Relaxed structures from a DFT study of these cases:
- bulk polar (Pca21) Hf0.5Zr0.5O2; ordered alloy, stress-free
- bulk bcc Nb; stress-free
- a shorted capacitor of polar (Pca21) Hf0.5Zr0.5O2 (001) between Nb(110) electrodes; 8 cation planes thick, ordered alloy, bcc Nb strained to fit the film, abrupt single-domain model

They can include metastable forms, forms that only their symmetry keeps from distorting, and reference structures, such as a clean host or a free molecule. Many lattices were held, and may come from another functional. Learned potentials proposed many of the starting structures, and made any amorphous part.

A periodic stack of film and electrode (24 Hf, 55 Nb, 96 O and 24 Zr atoms), relaxed in r2SCAN+rVV10 with its third lattice vector free:
199
Lattice="5.2453 0 0 0.0046 15.1053 0 0.5882 -3.0836 32.7256" pbc="T T T"
Zr 2.495 7.568 0.027
O 3.297 10.99 0.642
O 0.659 11.67 0.63
O 3.405 1.01 0.657
O 0.787 1.611 0.677
O 3.399 5.975 0.819
O 0.751 6.541 0.785
O 1.339 9.022 1.031
O 3.99 13.659 1.001
O 1.351 14.096 1.128
O 4.027 3.621 1.202
O 1.39 3.952 1.194
O 3.994 8.617 1.209
Zr 2.74 -0.031 2.408
Zr 2.719 9.998 2.449
Hf 0.097 12.703 2.395
Hf 0.153 2.629 2.463
Zr 2.75 4.954 2.515
Hf 0.112 7.607 2.459
O 4.526 0.931 3.146
O 1.837 11.707 3.108
O 1.89 1.634 3.184
O 1.877 6.667 3.212
O 4.47 11.021 3.152
O 4.498 5.986 3.286
O 3.789 13.677 3.621
O 3.821 3.585 3.743
O 1.162 3.987 3.746
O 3.781 8.648 3.722
O 1.139 9.022 3.665
O 1.15 14.053 3.663
Hf 5.036 -0.075 4.947
Zr 2.402 12.678 4.938
Zr 2.41 2.612 5.019
Hf 5.032 4.951 5.035
Zr 2.413 7.641 5.006
Hf 5.014 9.991 4.962
O 3.274 0.893 5.647
O 3.261 10.964 5.648
O 0.638 1.614 5.704
O 3.276 5.942 5.734
O 0.638 11.687 5.651
O 0.657 6.639 5.753
O 1.336 9.023 6.238
O 3.987 13.651 6.183
O 1.346 14.05 6.194
O 3.977 3.584 6.282
O 1.34 3.983 6.281
O 3.989 8.623 6.257
Zr 2.732 -0.072 7.482
Hf 5.371 2.624 7.53
Hf 5.369 7.666 7.533
Zr 2.748 9.999 7.514
Hf 5.359 12.682 7.467
Zr 2.74 4.977 7.556
O 1.886 11.724 8.136
O 4.509 0.92 8.183
O 1.888 1.654 8.196
O 4.516 10.98 8.195
O 4.509 5.972 8.271
O 1.871 6.678 8.26
O 3.808 13.658 8.719
O 1.164 14.06 8.714
O 3.817 3.602 8.811
O 1.168 3.994 8.814
O 3.814 8.621 8.799
O 1.172 9.032 8.801
Hf 5.031 -0.085 9.985
Zr 2.406 12.658 9.996
Zr 2.405 2.626 10.059
Hf 5.035 4.965 10.074
Zr 2.402 7.673 10.087
Hf 5.008 9.98 10.058
O 3.26 0.889 10.646
O 0.602 11.716 10.643
O 0.63 1.623 10.75
O 3.229 10.923 10.669
O 3.28 5.949 10.785
O 0.656 6.646 10.829
O 1.319 -1.051 11.219
O 3.977 13.656 11.237
O 3.99 3.599 11.349
O 1.345 3.998 11.348
O 3.963 8.603 11.357
O 1.321 9.032 11.358
Zr 2.709 -0.07 12.464
Hf 5.357 12.663 12.494
Hf 5.401 2.627 12.582
Zr 2.761 4.994 12.604
Hf 5.378 7.682 12.62
Zr 2.762 10.026 12.623
O 1.934 11.806 13.039
O 4.578 10.907 13.119
O 4.475 0.933 13.201
O 1.933 1.681 13.198
O 4.524 5.969 13.388
O 1.893 6.697 13.36
O 1.159 -1.011 13.728
O 3.779 13.664 13.74
O 3.865 3.587 13.892
O 1.231 4.03 13.899
O 3.873 8.594 13.922
O 1.182 9.058 13.921
Hf 4.963 -0.13 14.952
Zr 2.337 12.698 15.015
Zr 2.403 2.606 15.121
Hf 5.025 4.879 15.147
Zr 2.389 7.77 15.168
Hf 4.961 10.035 15.168
O 3.07 10.851 15.372
O 0.486 11.863 15.387
O 0.691 1.565 15.541
O 3.502 1.122 16.006
O 1.053 6.298 16.03
O 3.683 6.271 16.031
O 3.851 -1.416 16.238
O 1.18 -0.898 16.252
O 3.812 3.719 16.447
O 1.184 3.77 16.495
O 3.788 8.716 16.501
O 1.132 8.915 16.475
Hf 5.082 2.233 17.334
Hf 5.064 7.39 17.398
Hf 5.32 12.762 17.386
Zr 2.438 5.123 17.509
Zr 2.66 -0.282 17.638
Zr 2.649 10.219 17.573
O 4.677 10.878 17.626
O 2.082 12.217 17.592
O 1.572 1.453 18.314
O 4.413 0.582 18.387
O 4.235 5.71 18.53
O 1.552 6.904 18.556
Nb 4.972 10.958 19.767
Nb 2.131 12.491 19.79
Nb 4.465 -1.261 20.036
Nb 1.247 2.885 20.061
Nb 0.744 5.518 20.084
Nb 3.232 7.016 20.055
Nb 0.494 8.313 20.14
Nb 1.554 0.137 20.226
Nb 3.967 1.501 20.213
Nb 3.64 4.198 20.161
Nb 2.727 9.773 20.379
Nb 0.687 -1.987 22.416
Nb 3.597 11.784 22.411
Nb 3.047 -0.615 22.485
Nb 4.611 6.283 22.536
Nb 1.219 10.424 22.511
Nb 5.425 0.779 22.552
Nb 2.567 2.176 22.594
Nb 5.02 3.527 22.554
Nb 2.21 4.917 22.565
Nb 1.782 7.64 22.555
Nb 4.172 9.027 22.559
Nb 4.464 -1.313 24.909
Nb 2.716 9.739 24.927
Nb 5.048 11.115 24.887
Nb 2.118 12.453 24.896
Nb 1.601 0.055 24.951
Nb 4.005 1.424 25.003
Nb 1.184 2.813 25.009
Nb 3.606 4.202 24.994
Nb 0.788 5.594 24.966
Nb 3.208 6.975 24.981
Nb 5.602 8.363 24.953
Nb 1.255 10.418 27.339
Nb 0.677 -1.998 27.383
Nb 3.014 -0.646 27.405
Nb 5.387 0.716 27.42
Nb 2.588 2.098 27.384
Nb 5.042 3.516 27.356
Nb 2.228 4.927 27.362
Nb 4.663 6.326 27.399
Nb 1.835 7.701 27.394
Nb 4.183 9.052 27.357
Nb 3.574 11.781 27.364
Nb 1.211 2.826 29.73
Nb 3.736 4.246 29.719
Nb 4.42 -1.399 29.814
Nb 3.883 1.392 29.826
Nb 0.91 5.69 29.804
Nb 5.662 8.38 29.822
Nb 2.74 9.775 29.752
Nb 5.044 11.053 29.791
Nb 2.127 -2.667 29.856
Nb 1.446 -0.031 29.86
Nb 3.335 7.086 29.907
O 2.008 4.287 31.034
O 4.777 2.895 31.097
O 2.098 1.415 31.343
O 4.342 5.638 31.334
O 1.439 10.737 31.268
O 4.816 0.176 31.37
Zr 3.071 -0.444 32.637
Zr 2.962 9.556 32.64
Hf 5.66 1.849 32.676
Hf 5.553 6.942 32.661
Hf 5.693 12.025 32.665
